Relaxed point defects in InP (F-43m)

Each is one defect in a periodic cell, named by the atoms that it adds and removes. Nearby atoms may have rearranged, and its site needn't be the most stable one. Unless it was free, the lattice is the bulk crystal's, which may come from another functional.

One interstitial H atom (HIn27P27, charge +1), loosely relaxed in HSE06:
55
Lattice="-8.8602 0 8.8602 0 8.8602 8.8602 -8.8602 8.8602 0" pbc="T T T"
In -5.925 5.912 0.015
In -0.199 3.189 3.144
In -5.861 8.795 3.066
P -4.42 4.417 4.418
P -10.329 10.301 4.421
P -7.403 7.353 4.459
In -5.924 0.028 5.92
In -2.948 2.958 5.902
In -11.821 5.918 5.908
In -5.891 5.895 5.902
In -2.949 8.83 5.901
In -8.846 8.856 5.935
In -5.891 11.791 5.939
P -7.413 4.45 7.361
P -10.365 7.404 7.388
P -4.429 7.368 7.383
P -7.383 10.333 7.398
P -13.289 10.369 7.382
P -10.326 13.278 7.376
In -5.861 3.086 8.809
In -2.951 5.895 8.846
In -8.854 5.954 8.838
In -0.115 8.8 8.813
In -2.992 11.793 8.837
In -11.829 8.888 8.875
In -5.904 8.852 8.856
In -8.862 11.815 8.868
H -15.245 9.43 9.342
P -16.11 10.166 10.205
P -10.352 4.438 10.272
P -13.291 7.377 10.346
P -7.387 7.392 10.337
P -10.336 10.338 10.343
P -4.446 10.335 10.335
P -7.389 13.285 10.343
P -13.272 13.309 10.365
P -10.366 16.215 10.356
In -11.819 5.911 11.806
In -5.892 5.952 11.804
In -8.864 8.868 11.815
In -2.986 8.856 11.797
In -11.804 11.81 11.82
In -5.917 11.815 11.814
In -8.866 14.754 11.816
P -10.327 7.364 13.28
P -13.271 10.336 13.312
P -7.391 10.339 13.289
P -16.188 13.296 13.304
P -10.349 13.294 13.299
P -13.3 16.265 13.314
In -8.87 11.812 14.752
In -17.716 14.772 14.773
P -10.359 10.339 16.223
P -13.301 13.308 16.249
P -16.255 16.239 16.246

One interstitial H atom (HIn27P27, atomic moments summing to 0.5 μB), loosely relaxed in HSE06:
55
Lattice="-8.8602 0 8.8602 0 8.8602 8.8602 -8.8602 8.8602 0" pbc="T T T"
In -2.968 2.977 0.012
In -5.925 5.929 0.016
In -2.983 0.024 2.982
In -5.924 2.964 2.968
In -8.869 5.919 2.959
In -2.934 5.885 2.96
In -5.859 8.808 3.039
P -4.434 4.429 4.437
P -10.348 10.348 4.437
P -7.412 7.388 4.462
In -5.933 0.015 5.938
In -8.872 2.969 5.908
In -2.957 2.951 5.91
In -11.833 5.921 5.922
In -5.908 5.922 5.905
In -0.008 5.887 5.895
In -8.891 8.884 5.927
In -2.962 8.858 5.911
In -5.924 11.839 5.919
P -7.416 4.474 7.376
P -10.363 7.399 7.398
P -4.448 7.397 7.396
P -13.293 10.35 7.39
P -7.396 10.35 7.391
P -10.348 13.29 7.391
In -5.853 3.083 8.802
In -0.093 8.809 8.81
In -8.893 5.933 8.877
In -2.959 5.926 8.859
In -11.844 8.871 8.885
In -5.923 8.883 8.872
In -8.875 11.825 8.873
H -15.104 9.299 9.178
P -15.968 10.077 10.058
P -10.323 4.411 10.347
P -7.394 7.392 10.345
P -10.355 10.345 10.35
P -4.442 10.352 10.349
P -7.396 13.297 10.349
P -13.275 7.353 10.37
P -13.285 13.334 10.367
P -10.373 16.249 10.367
In -5.927 5.935 11.841
In -8.874 8.872 11.82
In -17.682 11.753 11.782
In -11.823 11.827 11.823
P -10.339 7.384 13.296
P -7.401 10.341 13.306
P -13.292 10.352 13.316
P -16.255 13.28 13.28
P -10.352 13.307 13.3
P -13.31 16.26 13.318
P -10.363 10.354 16.239
P -16.275 16.22 16.232
P -13.308 13.302 16.261

One interstitial H atom (HIn27P27, charge -1), relaxed in HSE06:
55
Lattice="-8.8602 0 8.8602 0 8.8602 8.8602 -8.8602 8.8602 0" pbc="T T T"
In -0.018 0.032 0.015
In -2.975 2.984 0.03
In -5.937 5.937 0.044
In -2.956 0.076 2.96
In -5.925 2.966 2.967
In -0.038 2.981 2.974
In -8.856 5.935 2.959
In -2.966 5.926 2.967
In -5.922 8.882 2.97
P -4.445 4.442 4.448
P -7.4 7.408 4.452
P -10.332 10.347 4.466
In -5.936 0.076 5.937
In -8.868 2.985 5.917
In -2.966 2.967 5.926
In -5.924 5.927 5.925
In -0.051 5.935 5.938
In -2.974 8.883 5.918
In -8.901 8.844 5.975
P -10.421 7.295 7.325
P -7.408 4.458 7.408
P -4.452 7.411 7.402
P -13.288 10.349 7.422
P -7.373 10.333 7.384
P -10.343 13.287 7.413
In -2.957 5.935 8.848
In -11.779 8.838 8.842
In -5.92 2.98 8.86
In -8.862 5.994 8.887
In -5.975 8.833 8.915
In -8.866 11.777 8.87
P -10.342 4.461 10.341
P -4.461 10.349 10.333
P -13.26 13.283 10.281
P -7.409 13.292 10.348
P -13.298 7.409 10.352
P -10.348 10.321 10.361
P -16.261 10.366 10.356
P -10.355 16.27 10.355
P -7.291 7.272 10.456
In -8.828 8.827 11.779
In -11.844 11.852 11.837
In -14.562 14.588 12.053
P -10.35 7.412 13.298
P -13.302 10.338 13.3
P -7.42 10.351 13.293
P -16.342 13.288 13.348
P -10.302 13.291 13.269
H -13.335 13.423 13.303
P -13.299 16.408 13.315
In -12.009 14.641 14.609
In -14.747 11.883 14.742
P -10.357 10.367 16.258
P -13.341 13.297 16.325
P -16.261 16.267 16.26
